Relaxed structures: YMn3Ga9

A uniaxial stress strained YMn3Ga9 along [001]. Positive strain is tensile. Indices refer to the conventional cell of the ordered crystal (C2/m). On the tetragonal axes of the simpler crystal in which Ga and Mn aren't told apart, [001] is of the type <111>. The atoms and the rest of the lattice relaxed, so that the only stress is the imposed one.

YMn3Ga9 (C2/m), -1.5% uniaxial strain along [001], spin-polarized, relaxed in PBEsol:
{"group": "C2/m", "cell": {"a": 5.091, "b": 12.563, "c": 6.522, "beta": 110.98}, "sites": [["Ga", "2c", 0, 0, 0.5], ["Ga", "8j", 0.094, 0.3871, 0.2147], ["Ga", "8j", 0.1717, 0.1763, 0.3329], ["Mn", "2d", 0, 0.5, 0.5], ["Mn", "4e", 0.25, 0.25, 0], ["Y", "2a", 0, 0, 0]]}

YMn3Ga9 (C2/m), -1.5% uniaxial strain along [001], spin-polarized, relaxed in r2SCAN (doubtful):
{"group": "C2/m", "cell": {"a": 5.285, "b": 12.797, "c": 6.602, "beta": 110.98}, "sites": [["Ga", "2c", 0, 0, 0.5], ["Ga", "8j", 0.1023, 0.3864, 0.2208], ["Ga", "8j", 0.1699, 0.1753, 0.3401], ["Mn", "2d", 0, 0.5, 0.5], ["Mn", "4e", 0.25, 0.25, 0], ["Y", "2a", 0, 0, 0]]}

YMn3Ga9 (C2/m), +1.5% uniaxial strain along [001], spin-polarized, relaxed in PBEsol:
{"group": "C2/m", "cell": {"a": 5.079, "b": 12.397, "c": 6.721, "beta": 111.91}, "sites": [["Ga", "2c", 0, 0, 0.5], ["Ga", "8j", 0.0958, 0.3881, 0.2125], ["Ga", "8j", 0.1796, 0.1759, 0.3324], ["Mn", "2d", 0, 0.5, 0.5], ["Mn", "4e", 0.25, 0.25, 0], ["Y", "2a", 0, 0, 0]]}

YMn3Ga9 (C2/m), +1.5% uniaxial strain along [001], spin-polarized, relaxed in r2SCAN (doubtful):
{"group": "C2/m", "cell": {"a": 5.292, "b": 12.624, "c": 6.803, "beta": 111.89}, "sites": [["Ga", "2c", 0, 0, 0.5], ["Ga", "8j", 0.1041, 0.3873, 0.2195], ["Ga", "8j", 0.1765, 0.1755, 0.3397], ["Mn", "2d", 0, 0.5, 0.5], ["Mn", "4e", 0.25, 0.25, 0], ["Y", "2a", 0, 0, 0]]}

YMn3Ga9 (C2/m), +3% uniaxial strain along [001], spin-polarized, relaxed in PBEsol:
{"group": "C2/m", "cell": {"a": 5.072, "b": 12.324, "c": 6.782, "beta": 111.5}, "sites": [["Ga", "2d", 0, 0.5, 0.5], ["Ga", "8j", 0.1145, 0.3885, 0.2113], ["Ga", "8j", 0.1487, 0.1757, 0.332], ["Mn", "2c", 0, 0, 0.5], ["Mn", "4e", 0.25, 0.25, 0], ["Y", "2a", 0, 0, 0]]}

YMn3Ga9 (C2/m), +3% uniaxial strain along [001], spin-polarized, relaxed in r2SCAN (doubtful):
{"group": "C2/m", "cell": {"a": 5.296, "b": 12.55, "c": 6.904, "beta": 112.31}, "sites": [["Ga", "2c", 0, 0, 0.5], ["Ga", "8j", 0.1049, 0.3878, 0.2186], ["Ga", "8j", 0.1791, 0.1755, 0.3395], ["Mn", "2d", 0, 0.5, 0.5], ["Mn", "4e", 0.25, 0.25, 0], ["Y", "2a", 0, 0, 0]]}

YMn3Ga9 (C2/m), +3% uniaxial strain along [001], other dimensions held, spin-polarized, relaxed in PBEsol:
{"group": "C2/m", "cell": {"a": 5.106, "b": 12.477, "c": 6.815, "beta": 111.94}, "sites": [["Ga", "2d", 0, 0.5, 0.5], ["Ga", "8j", 0.1165, 0.3878, 0.2123], ["Ga", "8j", 0.1512, 0.1759, 0.3312], ["Mn", "2c", 0, 0, 0.5], ["Mn", "4e", 0.25, 0.25, 0], ["Y", "2a", 0, 0, 0]]}

YMn3Ga9 (C2/m), +3% uniaxial strain along [001], other dimensions held, spin-polarized, relaxed in r2SCAN (doubtful):
{"group": "C2/m", "cell": {"a": 5.311, "b": 12.703, "c": 6.904, "beta": 112.02}, "sites": [["Ga", "2c", 0, 0, 0.5], ["Ga", "8j", 0.1047, 0.3874, 0.2195], ["Ga", "8j", 0.177, 0.1753, 0.3395], ["Mn", "2d", 0, 0.5, 0.5], ["Mn", "4e", 0.25, 0.25, 0], ["Y", "2a", 0, 0, 0]]}
